Relaxed point defects in MgSe (Fm-3m)

Each is one defect in a periodic cell, named by the atoms that it adds and removes. Nearby atoms may have rearranged, and its site needn't be the most stable one. Unless it was free, the lattice is the bulk crystal's, which may come from another functional.

One Mg vacancy (Mg31Se32), relaxed in r2SCAN:
63
Lattice="0 10.9459 0 -10.9459 0 0 -10.9459 10.9459 10.9459" pbc="T T T"
Se -8.125 0 0
Mg -5.475 0 0
Se -2.822 0 0
Mg -8.267 2.678 -0.001
Mg -2.679 2.679 0
Se -5.473 2.761 0
Se 0 2.821 0
Se -8.185 5.473 0
Mg -5.473 5.473 0
Se -2.762 5.473 0
Mg 0 5.473 0
Se 0 8.125 0
Se -5.473 8.184 0
Mg -8.267 8.267 -0.001
Mg -2.679 8.267 0
Mg -10.947 2.678 2.679
Se -8.204 2.742 2.742
Mg -5.474 2.729 2.729
Se -2.742 2.742 2.742
Mg -8.217 5.473 2.729
Se -5.473 5.473 2.745
Mg -2.729 5.473 2.729
Se -8.204 8.204 2.742
Mg -5.474 8.217 2.729
Se -2.742 8.204 2.742
Mg -10.947 8.267 2.679
Mg -13.623 10.946 2.679
Mg -8.266 10.946 2.68
Se -10.946 5.473 2.761
Se -10.945 10.946 2.82
Se -5.472 10.946 2.761
Se -13.691 5.473 5.473
Mg -10.946 5.473 5.473
Se -8.201 5.473 5.473
Mg -5.473 5.473 5.473
Mg -13.675 8.217 5.473
Se -10.946 8.184 5.473
Mg -8.217 8.217 5.472
Se -5.473 8.201 5.473
Se -13.708 10.946 5.473
Mg -10.946 10.946 5.471
Se -8.185 10.946 5.474
Mg -5.473 10.946 5.473
Mg -13.675 13.675 5.473
Se -10.946 13.707 5.473
Mg -8.217 13.675 5.472
Se -5.473 13.691 5.473
Se -10.946 10.946 8.124
Mg -16.419 8.217 8.217
Se -13.688 8.204 8.204
Se -8.204 8.204 8.204
Se -16.419 10.946 8.184
Mg -16.419 13.675 8.217
Se -13.688 13.688 8.204
Se -8.204 13.688 8.204
Se -16.419 16.419 8.201
Mg -13.676 16.419 8.216
Se -10.946 16.419 8.184
Mg -8.217 16.419 8.217
Mg -10.946 8.267 8.267
Mg -19.213 10.946 8.268
Mg -13.624 10.946 8.268
Mg -10.946 13.625 8.267
